Relaxed crystal structures

InGa7As8 (F-43m), relaxed in r2SCAN+rVV10:
{"group": "F-43m", "cell": {"a": 11.406}, "sites": [["In", "4a", 0, 0, 0], ["Ga", "4b", 0.5, 0.5, 0.5], ["Ga", "24g", 0, 0.25, 0.25], ["As", "16e", 0.1299, 0.1299, 0.1299], ["As", "16e", 0.625, 0.625, 0.625]]}

LiGaTe2 (Pna21), relaxed in r2SCAN+rVV10:
{"group": "Pna2_1", "cell": {"a": 7.438, "b": 8.906, "c": 7.145}, "sites": [["Li", "4a", 0.411, 0.1211, 0.497], ["Ga", "4a", 0.0737, 0.1263, -0.0007], ["Te", "4a", 0.4077, 0.1325, 0.8802], ["Te", "4a", 0.0672, 0.1207, 0.3674]]}

NaLiGa2Te4 (I-4), relaxed in r2SCAN+rVV10:
{"group": "I-4", "cell": {"a": 6.754, "c": 11.108}, "sites": [["Li", "2a", 0, 0, 0], ["Na", "2c", 0, 0.5, 0.25], ["Ga", "2b", 0, 0, 0.5], ["Ga", "2d", 0, 0.5, 0.75], ["Te", "8g", 0.2869, 0.2387, 0.1182]]}

LiGaTe2 (P41212), relaxed in r2SCAN+rVV10:
{"group": "P4_12_12", "cell": {"a": 7.309, "c": 9.202}, "sites": [["Ga", "4a", 0.1734, 0.1734, 0], ["Li", "4a", 0.8271, 0.8271, 0], ["Te", "8b", 0.3124, 0.2964, 0.7592]]}

BeGaAsTe (Pmm2), relaxed in r2SCAN+rVV10:
{"group": "Pmm2", "cell": {"a": 3.994, "b": 3.976, "c": 5.665}, "sites": [["Ga", "1a", 0, 0, 0], ["As", "1c", 0.5, 0, 0.2418], ["Be", "1d", 0.5, 0.5, 0.4359], ["Te", "1b", 0, 0.5, 0.6927]]}

KGaTe2 (C2/c), relaxed in r2SCAN+rVV10:
{"group": "C2/c", "cell": {"a": 11.773, "b": 11.781, "c": 16.362, "beta": 99.11}, "sites": [["K", "8f", 0.4757, 0.1748, 0.1083], ["K", "8f", 0.2236, 0.0739, 0.6182], ["Ga", "8f", 0.3974, 0.1947, 0.8405], ["Ga", "8f", 0.1449, 0.0573, 0.3363], ["Te", "4e", 0, 0.9184, 0.25], ["Te", "4e", 0, 0.4415, 0.25], ["Te", "8f", 0.2062, 0.4353, 0.0631], ["Te", "8f", 0.2609, 0.1798, 0.2452], ["Te", "8f", 0.454, 0.3189, 0.562]]}

LiGaTe2 (P3m1), relaxed in r2SCAN+rVV10:
{"group": "P3m1", "cell": {"a": 4.302, "c": 7.178}, "sites": [["Te", "1b", "1/3", "2/3", 0], ["Ga", "1c", "2/3", "1/3", 0.1663], ["Te", "1c", "2/3", "1/3", 0.5139], ["Li", "1a", 0, 0, 0.6185]]}

NaGaTe2 (P3m1), relaxed in r2SCAN+rVV10:
{"group": "P3m1", "cell": {"a": 4.364, "c": 7.565}, "sites": [["Te", "1b", "1/3", "2/3", 0], ["Ga", "1c", "2/3", "1/3", 0.1595], ["Te", "1c", "2/3", "1/3", 0.4823], ["Na", "1a", 0, 0, 0.6821]]}

LiGaTe2 (P-4m2), relaxed in r2SCAN+rVV10:
{"group": "P-4m2", "cell": {"a": 4.241, "c": 6.472}, "sites": [["Ga", "1a", 0, 0, 0], ["Li", "1c", 0.5, 0.5, 0.5], ["Te", "2g", 0, 0.5, 0.2423]]}
